Relaxed surfaces of B2AsP (P3m1)

Miller indices refer to the conventional cell with roughly a = 3.3 Å, c = 5.4 Å. A slab's termination, or an adsorbate's site, needn't be the most stable one. Unless it was free, the lattice is the bulk crystal's, which may come from another functional.

A (10-10) slab (6 As, 12 B and 6 P atoms), relaxed in r2SCAN with the first 8 atoms held:
24
Lattice="3.2785 0 0 0 5.4381 0 0 0 29.0226" pbc="T T F"
B 1.639 0.01 12.618
As 1.639 2.102 12.618
B 0 2.836 13.565
P 0 4.808 13.565
B 0 0.01 15.458
As 0 2.102 15.458
B 1.639 2.836 16.404
P 1.639 4.808 16.404
As 1.639 2.085 6.823
B 1.639 0.209 7.355
B 0 2.812 7.816
P 0 4.781 7.885
As 0 2.108 9.749
B 0 0.024 9.819
B 1.639 2.831 10.714
P 1.639 4.804 10.736
B 1.639 0.002 18.287
As 1.639 2.096 18.311
B 0 2.847 19.25
P 0 4.809 19.226
B 0 5.437 21.125
As 0 2.066 21.213
B 1.639 3.004 21.774
P 1.639 4.805 22.019

A (11-20) slab (7 As, 14 B and 7 P atoms), relaxed in r2SCAN:
28
Lattice="5.4381 0 0 0 5.6785 0 0 0 23.7154" pbc="T T F"
As 2.053 1.017 6.75
P 4.762 4.743 6.987
B 2.936 4.977 7.236
B 0.174 0.73 7.329
B 2.825 1.871 8.514
As 2.068 3.759 8.542
P 4.779 1.909 8.594
B 5.437 3.776 8.602
B 0 0.929 10.235
As 2.089 0.939 10.192
B 2.825 4.72 10.212
P 4.794 4.719 10.229
B 2.82 1.873 11.858
P 4.793 1.888 11.858
As 2.083 3.77 11.858
B 5.429 3.78 11.858
B 0 0.929 13.48
As 2.089 0.939 13.523
B 2.825 4.72 13.503
P 4.794 4.719 13.486
P 4.779 1.909 15.122
B 5.437 3.776 15.114
B 2.825 1.871 15.202
As 2.068 3.759 15.174
B 0.174 0.73 16.386
B 2.936 4.977 16.479
P 4.762 4.743 16.728
As 2.053 1.017 16.965

A (10-12) slab (14 As, 28 B and 14 P atoms), relaxed in r2SCAN with the first 18 atoms held:
56
Lattice="6.5569 0 0 0 7.8624 0 0 0 27.0874" pbc="T T F"
As 0 2.481 11.647
As 3.278 2.481 11.647
B 1.639 6.846 12.1
B 4.918 6.846 12.1
P 0 5.72 12.292
P 3.278 5.72 12.292
B 1.639 2.305 12.831
B 4.918 2.305 12.831
As 1.639 0.43 13.611
As 4.918 0.43 13.611
B 0 4.795 14.064
B 3.278 4.795 14.064
P 1.639 3.669 14.256
P 4.918 3.669 14.256
B 0 0.254 14.795
B 3.278 0.254 14.795
As 0 6.242 15.574
As 3.278 6.242 15.574
B 4.077 0.297 7.478
B 5.758 0.297 7.478
As 0.023 6.367 7.453
As 3.256 6.367 7.453
P 3.363 1.884 8.365
P 6.472 1.884 8.365
B 1.639 2.749 8.494
B 4.918 2.959 8.559
B 1.639 6.429 8.742
B 4.918 6.536 8.758
As 1.639 4.494 9.618
As 4.918 4.611 9.663
B 0.004 0.988 10.214
B 3.274 0.988 10.214
P 1.639 7.708 10.283
P 4.918 7.75 10.343
B 0.007 4.378 10.849
B 3.271 4.378 10.849
B 1.639 2.76 16.005
B 4.918 2.754 16.016
P 0.004 1.647 16.191
P 3.274 1.647 16.191
B 1.639 6.052 16.743
B 4.918 6.056 16.797
As 1.639 4.16 17.543
As 4.918 4.112 17.609
B 0.037 0.785 17.955
B 3.241 0.785 17.955
P 1.639 7.515 18.062
P 4.918 7.592 18.127
B 0.031 3.907 18.795
B 3.248 3.907 18.795
B 1.639 6.302 19.522
B 4.918 6.308 19.515
As 0.33 2.03 19.622
As 2.949 2.03 19.622
P 0 5.458 20.067
P 3.278 5.458 20.067

A (11-21) slab (7 As, 14 B and 7 P atoms), relaxed in r2SCAN with the first 10 atoms held:
28
Lattice="5.6785 0 0 2.8392 5.6798 0 0 0 24.6547" pbc="T T F"
P 6.625 3.184 10.648
B 4.732 3.797 10.833
As 1.893 0.12 11.437
B 3.786 0.823 11.648
P 3.786 2.711 12.218
B 1.893 3.324 12.402
As 7.571 5.327 13.006
B 0.946 0.349 13.218
P 6.625 2.238 13.787
B 4.732 2.851 13.972
P 6.411 3.913 7.599
B 5.749 2.125 7.734
As 1.916 1.095 8.103
B 4.854 4.804 8.113
B 4.083 1.85 8.342
P 3.722 3.647 9.084
B 7.537 4.237 9.268
As 4.727 0.581 9.831
B 0.984 1.308 10.034
As 4.69 4.844 14.59
B 6.622 5.538 14.828
P 3.775 1.763 15.357
B 1.902 2.369 15.531
As 7.469 4.32 16.269
B 3.818 5.092 16.445
B 5.081 2.228 16.707
P 1.008 1.287 16.923
As 5.174 4.01 17.656
